Relaxed structures: F-43m CdS(110) on P3221 SiO2(10-11)

4 cells of CdS(110) on 3 of SiO2(10-11), with [1-1-2] along [2-1-1-3]; the film is strained by +1.8% and +1.1% in the plane and −1.5% along its normal. The learned potential PET-MAD placed the film on the substrate, for up to three pairs of terminations. DFT then relaxed up to 6 Å on each side of the interface, with the rest of the substrate held and the rest of the film rigid, and the same atoms of each slab alone.

The interface (44 Cd, 108 O, 44 S and 54 Si atoms), relaxed in r2SCAN+rVV10:
250
Lattice="2.437 6.8404 0 -12.185 6.8404 0 0 0 53.76" pbc="T T F"
O -8.968 6.982 6.619
O -4.094 6.982 6.619
O 0.78 6.982 6.619
O -6.568 5.485 6.766
O -1.694 5.485 6.766
O -9.005 12.325 6.766
Si -7.606 6.693 7.23
Si -2.732 6.693 7.23
Si 2.142 6.693 7.23
O -3.172 3.316 7.351
O -10.483 10.157 7.351
O -5.609 10.157 7.351
Si -6.869 4.304 7.809
Si -1.995 4.304 7.809
Si -9.306 11.144 7.809
O -11.675 7.887 7.964
O -6.801 7.887 7.964
O -1.927 7.887 7.964
Si -4.204 2.579 8.357
Si 0.67 2.579 8.357
O -5.615 3.442 8.373
O -0.741 3.442 8.373
Si -6.641 9.419 8.357
O -8.052 10.282 8.373
O -7.765 5.482 8.808
O -2.891 5.482 8.808
O -10.202 12.323 8.808
O -3.419 2.608 9.806
O -10.73 9.449 9.806
O -5.856 9.449 9.806
Si -8.576 5.924 10.198
Si -3.702 5.924 10.198
Si 1.172 5.924 10.198
O -8.772 7.538 10.177
O -3.898 7.538 10.177
O 0.976 7.538 10.177
O -5.158 5.261 10.399
O -0.284 5.261 10.399
O -7.595 12.101 10.399
Si -2.355 1.904 10.816
Si -9.666 8.745 10.816
Si -4.792 8.745 10.816
O -1.33 3.045 11.395
O -7.618 5.372 11.374
O -2.744 5.372 11.374
O -8.641 9.886 11.395
O -3.767 9.886 11.395
O -10.055 12.213 11.374
Si -6.179 4.657 11.522
Si -1.305 4.657 11.522
Si -8.616 11.497 11.522
O -10.51 8.105 12.032
O -5.636 8.105 12.032
O -0.762 8.105 12.032
O -5.636 5.041 12.99
O -0.762 5.041 12.99
O -8.073 11.881 12.99
Si -11.053 8.488 13.5
Si -6.179 8.488 13.5
Si -1.305 8.488 13.5
O -3.767 3.26 13.627
O 1.107 3.26 13.627
O -6.204 10.1 13.627
O -0.345 1.033 13.695
O -7.656 7.874 13.695
O -2.782 7.874 13.695
Si -4.701 4.455 14.172
Si 0.173 4.455 14.172
Si -7.138 11.295 14.172
O -10.093 7.877 14.648
O -5.219 7.877 14.648
O -0.345 7.877 14.648
O -8.641 5.65 14.717
O -3.767 5.65 14.717
O 1.107 5.65 14.717
Si -8.616 7.262 14.843
Si -3.742 7.262 14.843
Si 1.132 7.262 14.843
O -5.636 3.869 15.353
O -0.762 3.869 15.353
O -8.073 10.709 15.353
O -0.762 0.805 16.312
O -8.073 7.645 16.312
O -3.199 7.645 16.312
Si -6.179 4.253 16.822
Si -1.305 4.253 16.822
Si -8.616 11.093 16.822
O -6.204 5.864 16.948
O -1.33 5.864 16.948
O -8.641 12.705 16.948
O -2.782 3.638 17.017
O -10.093 10.478 17.017
O -5.219 10.478 17.017
Si -12.012 7.059 17.493
Si -7.138 7.059 17.493
Si -2.264 7.059 17.493
O -5.219 3.641 17.97
O -0.345 3.641 17.97
O -11.078 8.255 18.038
O -6.204 8.255 18.038
O -1.33 8.255 18.038
O -7.656 10.481 17.97
Si -3.742 3.026 18.165
Si -11.053 9.866 18.165
Si -6.179 9.866 18.165
O -8.073 6.474 18.675
O -3.199 6.474 18.675
O 1.675 6.474 18.675
O -3.199 3.41 19.633
O -10.51 10.25 19.633
O -5.636 10.25 19.633
Si 1.167 6.941 20.124
Si -8.521 7 20.142
O -8.375 8.617 20.131
O -1.222 1.716 20.202
Si -3.723 6.814 20.178
O -0.333 6.407 20.318
O -5.147 6.113 20.449
O -3.884 8.413 20.357
O -10.056 6.711 20.534
Si -9.293 9.855 20.612
Si -2.151 2.91 20.766
O -8.345 11.124 20.834
Si -4.801 9.636 20.872
O -1.202 4.112 21.272
O -7.612 6.291 21.268
O -2.7 6.275 21.306
O 2.096 6.286 21.266
O -6.272 3.962 21.407
Si -8.569 12.606 21.433
Si -1.2 5.718 21.49
Si -6.197 5.567 21.552
O -10.007 9.47 21.993
O -2.959 2.344 22.052
O -5.758 9.165 22.109
O -0.572 6.069 22.928
O -8.317 12.569 23.008
O -5.825 5.855 23.088
Si -10.546 9.746 23.453
O 0.42 1.869 23.638
Si -3.241 2.775 23.578
O -3.815 4.255 23.644
Si -5.889 9.478 23.704
O 1.272 4.423 23.826
O -6.504 10.939 23.919
O -3.635 6.757 24.035
Si -4.669 5.521 24.174
Si 0.284 5.666 24.25
O -1.866 8.586 24.192
O -8.799 6.66 24.313
Si -7.404 12.243 24.305
O -6.864 8.386 24.416
O -4.407 9.279 24.368
O -1.926 2.65 24.516
O -9.313 9.35 24.457
O 1.224 6.957 24.704
Si -3.306 8.144 24.707
Si -0.694 1.642 24.78
Si -8.374 8.076 24.894
O -0.602 5.27 25.498
O -8.284 12.156 25.648
O -5.18 5.373 25.676
S 0.3 2.217 26.615
Cd -9.56 10.563 26.561
S -3 7.903 26.829
S -5.365 10.949 26.883
Cd -6.712 6.316 27.048
Cd -0.776 6.731 26.969
S -8.578 8.053 26.987
Cd -5.401 3.604 27.079
Cd -10.803 6.689 27.625
S 0.992 7.032 28.607
Cd -1.305 2.714 28.665
S -3.537 4.017 28.703
S -8.722 11.232 28.834
Cd -6.427 10.086 28.907
Cd -3.741 6.486 29.076
S -5.969 7.527 29.102
S -9.954 7.406 30.525
S -0.127 3.83 30.626
Cd -4.951 3.172 30.727
Cd -9.854 9.91 30.741
Cd -0.009 6.36 30.8
Cd -7.603 6.589 30.822
S -2.318 7.471 30.84
S -4.887 10.889 30.802
Cd -1.29 3.119 32.761
S -3.693 3.986 32.761
Cd -11.038 6.539 32.761
Cd -3.727 6.539 32.761
S -6.13 7.406 32.761
S 1.181 7.406 32.761
Cd -6.164 9.959 32.761
S -8.567 10.826 32.761
Cd -4.946 3.119 34.802
S -0.038 3.986 34.801
Cd -7.382 6.539 34.802
Cd -0.071 6.539 34.802
S -9.786 7.406 34.801
S -2.475 7.406 34.801
Cd -9.82 9.959 34.802
S -4.912 10.826 34.801
Cd -1.29 3.119 36.843
S -3.693 3.986 36.842
Cd -11.038 6.539 36.843
Cd -3.727 6.539 36.843
S -6.13 7.406 36.842
S 1.181 7.406 36.842
Cd -6.164 9.959 36.843
S -8.567 10.826 36.842
Cd -4.946 3.119 38.883
S -0.038 3.986 38.883
Cd -7.382 6.539 38.883
Cd -0.071 6.539 38.883
S -9.786 7.406 38.883
S -2.475 7.406 38.883
Cd -9.82 9.959 38.883
S -4.912 10.826 38.883
Cd -1.29 3.119 40.924
S -3.693 3.986 40.923
Cd -11.038 6.539 40.924
Cd -3.727 6.539 40.924
S -6.13 7.406 40.923
S 1.181 7.406 40.923
Cd -6.164 9.959 40.924
S -8.567 10.826 40.923
Cd -4.984 3.098 42.904
Cd -7.421 6.518 42.904
Cd -0.11 6.518 42.904
Cd -9.858 9.938 42.904
S -0.073 3.965 42.993
S -9.821 7.385 42.993
S -2.51 7.385 42.993
S -4.947 10.805 42.993
S -3.719 3.973 44.952
S -6.156 7.393 44.952
S 1.155 7.393 44.952
S -8.593 10.813 44.952
Cd -1.325 3.097 45.102
Cd -11.073 6.518 45.102
Cd -3.762 6.518 45.102
Cd -6.199 9.938 45.102
Cd -7.757 6.296 46.523
Cd -0.446 6.296 46.523
Cd -10.194 9.716 46.523
Cd -2.883 9.716 46.523
S -0.146 3.929 47.151
S -9.895 7.349 47.151
S -2.583 7.349 47.151
S -5.021 10.77 47.151

The strained slab of F-43m CdS(110) alone (44 Cd and 44 S atoms), relaxed in r2SCAN+rVV10:
88
Lattice="2.437 6.8404 0 -12.185 6.8404 0 0 0 34.56" pbc="T T F"
S -0.113 3.918 6.973
S -9.862 7.338 6.973
S -2.55 7.339 6.972
S -4.987 10.759 6.972
Cd -7.728 6.283 7.601
Cd -0.417 6.282 7.601
Cd -10.165 9.703 7.601
Cd -2.854 9.703 7.6
Cd -1.303 3.093 9.023
Cd -11.051 6.514 9.023
Cd -3.741 6.513 9.023
Cd -6.177 9.934 9.023
S -3.698 3.968 9.174
S -6.134 7.388 9.174
S 1.177 7.388 9.174
S -8.571 10.809 9.174
S -0.055 3.962 11.132
S -9.803 7.382 11.132
S -2.492 7.382 11.132
S -4.929 10.802 11.132
Cd -4.968 3.092 11.217
Cd -7.404 6.512 11.217
Cd -0.093 6.512 11.217
Cd -9.841 9.932 11.217
Cd -1.275 3.117 13.198
S -3.678 3.984 13.197
Cd -11.023 6.538 13.198
Cd -3.712 6.538 13.198
S -6.115 7.405 13.197
S 1.196 7.405 13.197
Cd -6.149 9.958 13.198
S -8.552 10.825 13.197
Cd -4.93 3.117 15.239
S -0.022 3.985 15.238
Cd -7.367 6.538 15.239
Cd -0.056 6.538 15.239
S -9.77 7.405 15.238
S -2.459 7.405 15.238
Cd -9.804 9.958 15.239
S -4.896 10.825 15.238
Cd -1.275 3.117 17.279
S -3.678 3.984 17.279
Cd -11.023 6.538 17.279
Cd -3.712 6.538 17.279
S -6.115 7.405 17.279
S 1.196 7.405 17.279
Cd -6.149 9.958 17.279
S -8.552 10.825 17.279
Cd -4.93 3.117 19.32
S -0.022 3.985 19.319
Cd -7.367 6.538 19.32
Cd -0.056 6.538 19.32
S -9.77 7.405 19.319
S -2.459 7.405 19.319
Cd -9.804 9.958 19.32
S -4.896 10.825 19.319
Cd -1.275 3.117 21.361
S -3.678 3.984 21.36
Cd -11.023 6.538 21.361
Cd -3.712 6.538 21.361
S -6.115 7.405 21.36
S 1.196 7.405 21.36
Cd -6.149 9.958 21.361
S -8.552 10.825 21.36
Cd -4.968 3.096 23.341
Cd -7.405 6.516 23.341
Cd -0.094 6.516 23.341
Cd -9.842 9.936 23.341
S -0.058 3.963 23.429
S -9.806 7.384 23.429
S -2.495 7.384 23.429
S -4.932 10.804 23.429
S -3.704 3.971 25.389
S -6.141 7.391 25.389
S 1.17 7.391 25.389
S -8.578 10.812 25.389
Cd -1.31 3.096 25.539
Cd -11.058 6.516 25.539
Cd -3.747 6.516 25.539
Cd -6.184 9.936 25.539
Cd -7.742 6.294 26.96
Cd -0.431 6.294 26.96
Cd -10.179 9.714 26.96
Cd -2.868 9.714 26.96
S -0.131 3.928 27.588
S -9.879 7.348 27.588
S -2.568 7.348 27.588
S -5.005 10.768 27.588

The interface (44 Cd, 108 O, 44 S and 54 Si atoms), relaxed in r2SCAN+rVV10:
250
Lattice="2.437 6.8404 0 -12.185 6.8404 0 0 0 56" pbc="T T F"
O -0.618 2.595 7.015
O -7.929 9.435 7.015
O -3.055 9.435 7.015
Si -1.241 3.105 8.308
Si -8.552 9.945 8.308
Si -3.678 9.945 8.308
O -6.097 4.836 8.507
O -1.223 4.836 8.507
O -8.534 11.677 8.507
O -2.802 2.795 8.695
O -10.113 9.635 8.695
O -5.239 9.635 8.695
Si -6.719 5.871 9.47
Si -1.845 5.871 9.47
Si -9.156 12.712 9.47
O -11.034 7.322 9.566
O -6.16 7.322 9.566
O -1.286 7.322 9.566
O -0.416 2.668 9.704
O -7.727 9.509 9.704
O -2.853 9.509 9.704
Si -3.779 2.146 9.757
Si -11.091 8.986 9.757
Si -6.216 8.986 9.757
O -8.015 5.514 10.313
O -3.141 5.514 10.313
O 1.733 5.514 10.313
O -3.243 2.411 11.264
O -10.554 9.251 11.264
O -5.68 9.251 11.264
Si -8.625 5.906 11.787
Si -3.751 5.906 11.787
Si 1.123 5.906 11.787
O -5.261 5.304 11.882
O -0.387 5.304 11.882
O -8.641 7.499 11.89
O -3.767 7.499 11.89
O 1.107 7.499 11.89
O -7.698 12.145 11.882
Si -2.279 1.862 12.416
Si -9.59 8.702 12.416
Si -4.716 8.702 12.416
O -7.673 5.252 12.902
O -2.799 5.252 12.902
O -10.11 12.092 12.902
O -1.33 3.045 12.961
O -8.641 9.886 12.961
O -3.767 9.886 12.961
Si -6.179 4.657 13.088
Si -1.305 4.657 13.088
Si -8.616 11.497 13.088
O -10.51 8.105 13.598
O -5.636 8.105 13.598
O -0.762 8.105 13.598
O -5.636 5.041 14.556
O -0.762 5.041 14.556
O -8.073 11.881 14.556
Si -11.053 8.488 15.066
Si -6.179 8.488 15.066
Si -1.305 8.488 15.066
O -3.767 3.26 15.193
O 1.107 3.26 15.193
O -6.204 10.1 15.193
O -0.345 1.033 15.261
O -7.656 7.874 15.261
O -2.782 7.874 15.261
Si -4.701 4.455 15.738
Si 0.173 4.455 15.738
Si -7.138 11.295 15.738
O -10.093 7.877 16.214
O -5.219 7.877 16.214
O -0.345 7.877 16.214
O -8.641 5.65 16.283
O -3.767 5.65 16.283
O 1.107 5.65 16.283
Si -8.616 7.262 16.409
Si -3.742 7.262 16.409
Si 1.132 7.262 16.409
O -5.636 3.869 16.919
O -0.762 3.869 16.919
O -8.073 10.709 16.919
O -0.762 0.805 17.878
O -8.073 7.645 17.878
O -3.199 7.645 17.878
Si -6.179 4.253 18.387
Si -1.305 4.253 18.387
Si -8.616 11.093 18.387
O -6.204 5.864 18.514
O -1.33 5.864 18.514
O -8.641 12.705 18.514
O -2.782 3.638 18.582
O -10.093 10.478 18.582
O -5.219 10.478 18.582
Si -12.012 7.059 19.059
Si -7.138 7.059 19.059
Si -2.264 7.059 19.059
O -5.219 3.641 19.536
O -0.345 3.641 19.536
O -7.656 10.481 19.536
O -11.078 8.255 19.604
O -6.204 8.255 19.604
O -1.33 8.255 19.604
Si -3.742 3.026 19.731
Si -11.053 9.866 19.731
Si -6.179 9.866 19.731
O -8.073 6.474 20.241
O -3.199 6.474 20.241
O 1.675 6.474 20.241
O -3.199 3.41 21.199
O -10.51 10.25 21.199
O -5.636 10.25 21.199
O -10.099 6.147 21.742
Si -8.668 6.845 21.678
Si -3.725 6.871 21.724
Si 1.153 6.883 21.721
O -1.28 1.657 21.783
O -3.752 8.484 21.825
O -8.668 8.43 21.884
O -0.307 6.272 21.992
O -5.262 6.355 21.975
Si -2.229 2.834 22.355
Si -9.611 9.656 22.402
Si -4.685 9.674 22.373
O -6.166 4.056 22.819
O -2.772 6.239 22.85
O 2.168 6.307 22.847
O -1.302 4.03 22.889
O -8.64 10.843 22.875
O -7.766 6.21 23.04
Si -8.59 12.443 22.969
Si -6.096 5.618 23.14
Si -1.29 5.631 23.123
O -3.188 2.207 23.477
O -10.529 9.075 23.586
O -5.649 9.183 23.563
O -10.193 6.012 24.293
O -5.688 5.962 24.632
O -0.814 5.951 24.618
Si -8.64 5.95 24.68
Si -3.767 2.64 24.922
O 1.293 4.42 24.948
O -3.79 4.254 25.013
Si -10.984 9.648 25.047
O -5.658 11.333 24.999
O -2.827 8.88 25.056
Si -6.028 9.737 25.055
O -7.591 9.584 25.337
O -0.303 2.382 25.392
O -8.237 7.122 25.63
Si 0.375 5.556 25.687
Si -4.695 5.34 25.874
O 1.288 6.866 25.865
O -2.85 1.998 26.056
O -5.179 8.86 26.091
O -3.713 6.623 26.156
Si -3.706 8.216 26.246
O -9.977 9.086 26.174
Si -1.311 1.566 26.382
Si -8.418 8.609 26.366
S -0.36 4.829 27.509
O -3.107 8.741 27.678
O -7.939 8.566 27.847
O -1.16 1.762 27.948
Cd -5.727 4.356 28.034
S -5.74 11.128 28.268
S -10.839 6.955 28.466
Cd -11.198 9.396 28.648
Cd -0.169 7.005 28.717
Cd -8.434 6.641 28.98
S -2.644 7.807 29.029
Cd -7.192 9.865 29.828
S -9.662 10.593 30.327
S -4.587 4.219 30.386
Cd -4.489 6.762 30.563
Cd -9.334 13.109 30.632
S -6.86 7.509 30.726
Cd -2.499 3.023 30.88
S 0.562 7.459 31.002
S -5.909 10.754 32.395
S -0.849 3.964 32.529
Cd -3.479 10.139 32.497
Cd -8.173 6.398 32.63
S -10.557 7.314 32.598
S -3.274 7.553 32.634
Cd -10.582 9.851 32.565
Cd -1.022 6.461 32.709
Cd -2.123 3.123 34.596
S -4.526 3.99 34.595
Cd -4.56 6.543 34.596
S -6.963 7.41 34.595
S 0.348 7.41 34.595
Cd -6.997 9.963 34.596
S -9.4 10.831 34.595
Cd -9.434 13.384 34.596
S -0.871 3.99 36.636
Cd -8.216 6.543 36.637
Cd -0.905 6.543 36.637
S -10.619 7.41 36.636
S -3.308 7.41 36.636
Cd -10.653 9.963 36.637
Cd -3.342 9.963 36.637
S -5.745 10.831 36.636
Cd -2.123 3.123 38.677
S -4.526 3.99 38.677
Cd -4.56 6.543 38.677
S -6.963 7.41 38.677
S 0.348 7.41 38.677
Cd -6.997 9.963 38.677
S -9.4 10.831 38.677
Cd -9.434 13.384 38.677
S -0.871 3.99 40.718
Cd -8.216 6.543 40.718
Cd -0.905 6.543 40.718
S -10.619 7.41 40.718
S -3.308 7.41 40.718
Cd -10.653 9.963 40.718
Cd -3.342 9.963 40.718
S -5.745 10.831 40.718
Cd -2.123 3.123 42.759
S -4.526 3.99 42.758
Cd -4.56 6.543 42.759
S -6.963 7.41 42.758
S 0.348 7.41 42.758
Cd -6.997 9.963 42.759
S -9.4 10.831 42.758
Cd -9.434 13.384 42.759
Cd -8.254 6.522 44.739
Cd -0.943 6.522 44.739
Cd -10.691 9.942 44.739
Cd -3.38 9.942 44.739
S -0.907 3.969 44.827
S -10.655 7.389 44.827
S -3.344 7.389 44.827
S -5.781 10.81 44.827
S -4.553 3.977 46.787
S -6.989 7.397 46.787
S 0.321 7.397 46.787
S -9.427 10.817 46.787
Cd -2.158 3.102 46.937
Cd -4.595 6.522 46.937
Cd -7.032 9.942 46.937
Cd -9.469 13.362 46.937
Cd -8.591 6.3 48.358
Cd -1.28 6.3 48.358
Cd -11.027 9.72 48.358
Cd -3.716 9.72 48.358
S -0.98 3.933 48.986
S -10.728 7.353 48.986
S -3.417 7.354 48.986
S -5.854 10.774 48.986

The slab of P3221 SiO2(10-11) alone (108 O and 54 Si atoms), relaxed in r2SCAN+rVV10:
162
Lattice="2.437 6.8404 0 -12.185 6.8404 0 0 0 34.56" pbc="T T F"
O -0.618 2.595 6.833
O -7.929 9.435 6.833
O -3.055 9.435 6.833
Si -1.241 3.105 8.126
Si -8.552 9.945 8.126
Si -3.678 9.945 8.126
O -6.097 4.836 8.325
O -1.223 4.836 8.325
O -8.534 11.677 8.325
O -2.802 2.795 8.513
O -10.113 9.635 8.513
O -5.239 9.635 8.513
Si -6.719 5.871 9.288
Si -1.845 5.871 9.288
Si -9.156 12.712 9.288
O -11.034 7.322 9.384
O -6.16 7.322 9.384
O -1.286 7.322 9.384
O -0.416 2.668 9.521
O -7.727 9.509 9.521
O -2.853 9.509 9.521
Si -3.779 2.146 9.575
Si -11.091 8.986 9.575
Si -6.216 8.986 9.575
O -8.015 5.514 10.13
O -3.141 5.514 10.13
O 1.733 5.514 10.13
O -3.243 2.411 11.082
O -10.554 9.251 11.082
O -5.68 9.251 11.082
Si -8.625 5.906 11.604
Si -3.751 5.906 11.604
Si 1.123 5.906 11.604
O -5.261 5.304 11.699
O -0.387 5.304 11.699
O -8.641 7.499 11.708
O -3.767 7.499 11.708
O 1.107 7.499 11.708
O -7.698 12.145 11.699
Si -2.279 1.862 12.234
Si -9.59 8.702 12.234
Si -4.716 8.702 12.234
O -7.673 5.252 12.72
O -2.799 5.252 12.72
O -10.11 12.092 12.72
O -1.33 3.045 12.779
O -8.641 9.886 12.779
O -3.767 9.886 12.779
Si -6.179 4.657 12.905
Si -1.305 4.657 12.905
Si -8.616 11.497 12.905
O -10.51 8.105 13.415
O -5.636 8.105 13.415
O -0.762 8.105 13.415
O -5.636 5.041 14.374
O -0.762 5.041 14.374
O -8.073 11.881 14.374
Si -11.053 8.488 14.884
Si -6.179 8.488 14.884
Si -1.305 8.488 14.884
O -3.767 3.26 15.011
O 1.107 3.26 15.011
O -6.204 10.1 15.011
O -0.345 1.033 15.079
O -7.656 7.874 15.079
O -2.782 7.874 15.079
Si -4.701 4.455 15.555
Si 0.173 4.455 15.555
Si -7.138 11.295 15.555
O -10.093 7.877 16.032
O -5.219 7.877 16.032
O -0.345 7.877 16.032
O -8.641 5.65 16.1
O -3.767 5.65 16.1
O 1.107 5.65 16.1
Si -8.616 7.262 16.227
Si -3.742 7.262 16.227
Si 1.132 7.262 16.227
O -5.636 3.869 16.737
O -0.762 3.869 16.737
O -8.073 10.709 16.737
O -0.762 0.805 17.695
O -8.073 7.645 17.695
O -3.199 7.645 17.695
Si -6.179 4.253 18.205
Si -1.305 4.253 18.205
Si -8.616 11.093 18.205
O -6.204 5.864 18.332
O -1.33 5.864 18.332
O -8.641 12.705 18.332
O -2.782 3.638 18.4
O -10.093 10.478 18.4
O -5.219 10.478 18.4
Si -12.012 7.059 18.877
Si -7.138 7.059 18.877
Si -2.264 7.059 18.877
O -5.219 3.641 19.354
O -0.345 3.641 19.354
O -11.078 8.255 19.422
O -6.204 8.255 19.422
O -1.33 8.255 19.422
O -7.656 10.481 19.354
Si -3.742 3.026 19.549
Si -11.053 9.866 19.549
Si -6.179 9.866 19.549
O -8.073 6.474 20.059
O -3.199 6.474 20.059
O 1.675 6.474 20.059
O -3.199 3.41 21.017
O -10.51 10.25 21.017
O -5.636 10.25 21.017
Si -8.723 6.93 21.45
O -10.206 6.336 21.525
Si -3.779 6.866 21.503
Si 1.084 6.882 21.508
O -1.396 1.633 21.645
O -3.769 8.468 21.59
O -5.324 6.339 21.658
O -0.424 6.31 21.677
O -8.631 8.498 21.665
Si -4.7 9.639 22.185
Si -9.59 9.707 22.25
Si -2.304 2.836 22.258
O -6.21 4.051 22.645
O -8.558 10.916 22.569
O -1.291 4.04 22.664
O -2.888 6.166 22.691
O 2.004 6.164 22.671
Si -8.638 12.498 22.723
Si -6.217 5.631 22.785
Si -1.346 5.622 22.801
O -7.829 6.204 22.771
O -5.67 9.084 23.332
O -3.244 2.451 23.461
O -10.43 9.213 23.467
O -10.277 6.086 24.07
O -5.61 6.057 24.235
O -0.362 1.621 24.304
O -0.731 6.014 24.28
O -2.935 8.608 24.341
Si -8.736 5.929 24.481
O -5.809 11.279 24.693
Si -6.167 9.681 24.78
Si -3.978 2.511 25.01
O 1.064 4.139 25.039
Si -11.209 9.26 25.021
O -7.709 9.44 24.987
O -3.849 4.232 25.121
Si 0.557 5.583 25.116
Si -4.383 5.673 25.161
O -8.079 6.952 25.432
Si -1.164 1.496 25.728
O -2.714 1.843 25.791
Si -3.68 8.476 25.802
O -10.005 8.583 25.841
O -5.183 9.014 25.871
O 1.242 6.663 26.009
O -3.79 6.806 26.055
Si -8.421 8.465 26.187
O -0.118 2.428 26.48
O -2.522 9.286 26.531
O -7.82 8.611 27.573
